Relaxed surfaces of HfAl3 (I4/mmm)

Miller indices refer to the conventional cell with roughly a = 4.0 Å, c = 17.1 Å. A slab's termination, or an adsorbate's site, needn't be the most stable one. Unless it was free, the lattice is the bulk crystal's, which may come from another functional.

A (114) slab (24 Al and 8 Hf atoms), relaxed in RPBE:
32
Lattice="5.6947 0 0 2.8473 10.3628 0 0 0 22.2396" pbc="T T F"
Al 4.257 9.622 7.26
Al 7.132 9.622 7.26
Al 2.847 1.957 7.374
Al 2.847 7.072 7.353
Hf 5.695 1.754 7.605
Al 1.386 4.438 7.66
Al 4.309 4.438 7.66
Hf 5.695 7.102 7.699
Hf 2.847 0.192 9.785
Al 5.695 0.205 9.89
Al 4.25 8.052 9.879
Al 7.139 8.052 9.879
Al 1.421 2.832 9.966
Al 4.273 2.832 9.966
Al 5.695 5.406 9.993
Hf 2.847 5.522 10.031
Hf 2.847 8.945 12.209
Al 5.695 9.061 12.246
Al 1.426 1.272 12.274
Al 4.269 1.272 12.274
Al 2.847 3.899 12.349
Al 4.25 6.415 12.361
Al 7.139 6.415 12.361
Hf 5.695 3.912 12.454
Hf 5.695 7.365 14.54
Hf 2.847 2.35 14.634
Al 4.309 10.028 14.58
Al 7.08 10.028 14.58
Al 5.695 2.147 14.866
Al 2.847 7.395 14.887
Al 1.438 4.845 14.979
Al 4.257 4.845 14.979

A (114) slab with F added as an adsorbate (48 Al, 1 F and 16 Hf atoms), relaxed in RPBE with the first 32 atoms held:
65
Lattice="2.8473 10.3628 0 -11.3894 0 0 0 0 22.2396" pbc="T T F"
Al -7.132 9.622 6.01
Al -4.257 9.622 6.01
Al -1.438 9.622 6.01
Al 1.438 9.622 6.01
Al -8.542 1.957 6.124
Al -2.847 1.957 6.124
Al -8.542 7.072 6.103
Al -2.847 7.072 6.103
Hf -5.695 1.754 6.355
Hf 0 1.754 6.355
Al -10.004 4.438 6.41
Al -7.08 4.438 6.41
Al -4.309 4.438 6.41
Al -1.386 4.438 6.41
Hf -5.695 7.102 6.449
Hf 0 7.102 6.449
Hf -8.542 0.192 8.535
Hf -2.847 0.192 8.535
Al -5.695 0.205 8.64
Al 0 0.205 8.64
Al -7.139 8.052 8.629
Al -4.25 8.052 8.629
Al -1.444 8.052 8.629
Al 1.444 8.052 8.629
Al -9.968 2.832 8.716
Al -7.116 2.832 8.716
Al -4.273 2.832 8.716
Al -1.421 2.832 8.716
Al -5.695 5.406 8.743
Al 0 5.406 8.743
Hf -8.542 5.522 8.781
Hf -2.847 5.522 8.781
Hf -8.542 8.939 10.947
Al -9.96 1.256 11.024
Al -7.128 1.255 11.022
Al -4.261 1.262 11.018
Al -1.438 1.262 11.017
Hf -2.846 8.937 10.951
Al -5.696 9.05 10.983
Al 0.001 9.041 10.985
Al -8.544 3.846 11.143
Al -2.848 3.897 11.099
Al -7.146 6.407 11.111
Al -4.25 6.411 11.112
Al -1.445 6.408 11.108
Al 1.45 6.403 11.108
Hf -5.7 3.902 11.221
Hf 0.004 3.9 11.217
Hf -5.691 7.38 13.291
Hf -0.006 7.372 13.28
Al -7.074 9.973 13.311
Al -4.309 9.969 13.313
Al -1.388 9.982 13.334
Al 1.38 9.982 13.335
Hf -2.85 2.337 13.378
Al -5.662 2.01 13.475
Al -0.037 2.012 13.477
Al -9.943 4.932 13.635
Al -7.145 4.935 13.637
Al -8.548 7.42 13.622
Al -2.846 7.38 13.634
Al -4.263 4.842 13.725
Al -1.435 4.84 13.724
Hf -8.545 2.332 13.759
F -8.543 2.133 15.674

A (114) slab with F added as an adsorbate (48 Al, 1 F and 16 Hf atoms), relaxed in RPBE with the first 32 atoms held:
65
Lattice="2.8473 10.3628 0 -11.3894 0 0 0 0 22.2396" pbc="T T F"
Al -7.132 9.622 6.01
Al -4.257 9.622 6.01
Al -1.438 9.622 6.01
Al 1.438 9.622 6.01
Al -8.542 1.957 6.124
Al -2.847 1.957 6.124
Al -8.542 7.072 6.103
Al -2.847 7.072 6.103
Hf -5.695 1.754 6.355
Hf 0 1.754 6.355
Al -10.004 4.438 6.41
Al -7.08 4.438 6.41
Al -4.309 4.438 6.41
Al -1.386 4.438 6.41
Hf -5.695 7.102 6.449
Hf 0 7.102 6.449
Hf -8.542 0.192 8.535
Hf -2.847 0.192 8.535
Al -5.695 0.205 8.64
Al 0 0.205 8.64
Al -7.139 8.052 8.629
Al -4.25 8.052 8.629
Al -1.444 8.052 8.629
Al 1.444 8.052 8.629
Al -9.968 2.832 8.716
Al -7.116 2.832 8.716
Al -4.273 2.832 8.716
Al -1.421 2.832 8.716
Al -5.695 5.406 8.743
Al 0 5.406 8.743
Hf -8.542 5.522 8.781
Hf -2.847 5.522 8.781
Hf -8.555 8.937 10.922
Al -7.133 1.271 11.027
Al -4.274 1.279 11.03
Al -1.438 1.259 11.017
Hf -2.853 8.942 10.964
Al -5.702 9.049 10.985
Al -0.006 9.064 10.983
Al -9.977 1.257 11.063
Al -8.517 3.864 11.095
Al -2.825 3.898 11.105
Al -7.149 6.404 11.127
Al -4.243 6.412 11.114
Al -1.441 6.408 11.117
Al 1.435 6.429 11.081
Hf -5.677 3.915 11.204
Hf 0.033 3.887 11.268
Hf -5.675 7.372 13.297
Hf 0.009 7.413 13.276
Al -7.102 9.93 13.283
Al -4.329 10.046 13.32
Al -1.391 10.036 13.33
Al 1.411 10.027 13.334
Hf -2.849 2.351 13.393
Hf -8.595 2.384 13.502
Al -5.709 2.153 13.612
Al -9.885 5.028 13.562
Al -2.832 7.395 13.64
Al -8.523 7.453 13.63
Al -0.041 2.059 13.66
Al -7.112 4.861 13.72
Al -4.242 4.852 13.727
Al -1.412 4.858 13.739
F -10.089 2.338 15.057

A (114) slab (48 Al and 16 Hf atoms), relaxed in RPBE with the first 32 atoms held:
64
Lattice="2.8473 10.3628 0 -11.3894 0 0 0 0 22.2396" pbc="T T F"
Al -7.132 9.622 6.01
Al -4.257 9.622 6.01
Al -1.438 9.622 6.01
Al 1.438 9.622 6.01
Al -8.542 1.957 6.124
Al -2.847 1.957 6.124
Al -8.542 7.072 6.103
Al -2.847 7.072 6.103
Hf -5.695 1.754 6.355
Hf 0 1.754 6.355
Al -10.004 4.438 6.41
Al -7.08 4.438 6.41
Al -4.309 4.438 6.41
Al -1.386 4.438 6.41
Hf -5.695 7.102 6.449
Hf 0 7.102 6.449
Hf -8.542 0.192 8.535
Hf -2.847 0.192 8.535
Al -5.695 0.205 8.64
Al 0 0.205 8.64
Al -7.139 8.052 8.629
Al -4.25 8.052 8.629
Al -1.444 8.052 8.629
Al 1.444 8.052 8.629
Al -9.968 2.832 8.716
Al -7.116 2.832 8.716
Al -4.273 2.832 8.716
Al -1.421 2.832 8.716
Al -5.695 5.406 8.743
Al 0 5.406 8.743
Hf -8.542 5.522 8.781
Hf -2.847 5.522 8.781
Al -9.963 1.272 11.028
Al -7.124 1.272 11.027
Al -4.268 1.273 11.028
Al -1.43 1.272 11.027
Hf -8.541 8.943 10.962
Hf -2.846 8.943 10.962
Al -5.694 9.062 10.996
Al 0.001 9.062 10.996
Al -8.543 3.898 11.103
Al -2.848 3.899 11.104
Al -7.14 6.414 11.116
Al -4.25 6.414 11.115
Al -1.445 6.414 11.115
Al 1.445 6.413 11.115
Hf -5.695 3.911 11.205
Hf -0.001 3.911 11.205
Hf -5.695 7.367 13.296
Hf 0 7.368 13.295
Al -7.081 10.032 13.331
Al -4.307 10.03 13.33
Al -1.385 10.033 13.331
Al 1.387 10.031 13.331
Hf -8.543 2.349 13.389
Hf -2.848 2.35 13.389
Al -5.695 2.153 13.624
Al 0 2.152 13.624
Al -8.543 7.393 13.638
Al -2.848 7.395 13.639
Al -9.955 4.844 13.734
Al -7.13 4.843 13.737
Al -4.26 4.845 13.735
Al -1.436 4.844 13.737
